Relaxed surfaces of SrCdSn2O6 (R3)

Miller indices refer to the conventional cell with roughly a = 5.5 Å, c = 15.6 Å. A slab's termination, or an adsorbate's site, needn't be the most stable one. Unless it was free, the lattice is the bulk crystal's, which may come from another functional.

A (0001) slab (3 Cd, 18 O, 6 Sn and 3 Sr atoms), relaxed in r2SCAN with the first 10 atoms held:
30
Lattice="5.5443 0 0 -2.7722 4.8015 0 0 0 29.9387" pbc="T T F"
Sr 0 3.201 12.888
O 1.575 0.305 13.756
O 4.493 1.211 13.756
O 2.249 3.285 13.756
Sn 2.772 1.601 14.777
Sn 0 0 15.104
O 3.719 0.199 16.082
O 1.085 1.481 16.082
O 3.513 3.121 16.082
Cd 0 3.201 17.051
Sr 0 0 7.904
O 2.224 0.035 8.565
O 4.402 1.908 8.565
O 1.691 2.858 8.565
Sn 0 3.201 9.635
Sn 2.772 1.601 9.816
O 0.964 1.779 10.88
O -1.713 3.077 10.88
O 0.749 4.747 10.88
Cd 0 0 11.855
Sr 2.772 1.601 18.048
O -0.558 1.658 18.993
O 1.616 3.489 18.993
O -1.058 4.456 18.993
Sn 0 0 20.105
Sn 0 3.201 20.271
O 0.705 1.566 21.311
O -1.769 3.408 21.311
O 1.064 4.629 21.311
Cd 2.772 1.601 21.741

A (10-17) slab (6 Cd, 36 O, 12 Sn and 6 Sr atoms), relaxed in r2SCAN with the first 26 atoms held:
60
Lattice="5.5443 0 0 -2.7722 12.3466 0 0 0 28.0934" pbc="T T F"
O 1.085 6.033 11.735
O 1.721 0.944 11.942
Sr 0 11.12 11.893
Cd 2.772 9.237 12.152
O 4.347 1.766 12.323
O 3.719 7.197 12.274
Sn 2.772 5.377 12.869
O 2.249 3.419 13.088
O 0.74 8.902 13.064
Sn 0 6.967 13.245
O -1.687 10.39 13.753
Sr 0 3.131 13.911
O -1.051 5.301 13.959
Cd 2.772 1.247 14.169
O 1.575 6.123 14.34
O 0.947 11.554 14.292
Sn 0 9.734 14.887
O 0.74 0.913 15.082
O -0.523 7.776 15.106
Sn 2.772 11.324 15.263
O 3.857 2.401 15.771
Sr 2.772 7.488 15.929
O 1.721 9.658 15.977
Cd 0 5.604 16.187
O 0.947 3.565 16.31
O -1.197 10.481 16.358
O -1.747 9.238 7.961
O 0.934 10.577 8.28
Cd 2.833 0.149 8.605
O 0.746 0.038 8.996
Sn -0.082 8.842 9.027
O -0.266 6.828 9.099
Sn 2.766 10.447 9.233
O 3.812 1.682 9.71
Sr 2.858 6.786 9.788
O 1.675 8.828 10.053
Cd -0.004 4.857 10.249
O 0.948 2.889 10.286
O -1.232 9.67 10.484
Sn -0.002 1.054 10.749
O 3.455 4.562 10.961
O 2.185 11.439 10.993
Sn 2.763 2.601 11.248
Sn -0.005 1.768 16.898
O 3.52 5.285 17.13
O 2.238 12.104 17.193
Sn 2.763 3.333 17.384
O 1.101 6.838 17.672
O 1.704 1.64 17.972
Sr -0.05 11.833 17.99
Cd 2.492 9.8 18.114
O 3.73 8.034 18.265
O 4.415 2.564 18.387
Sn 2.756 6.225 18.935
O 0.536 9.7 19.07
O 2.182 4.279 19.172
Sn 0.047 7.754 19.174
Sr -0.038 4.033 19.876
O -1.023 6.157 19.914
O 1.583 7.101 20.298
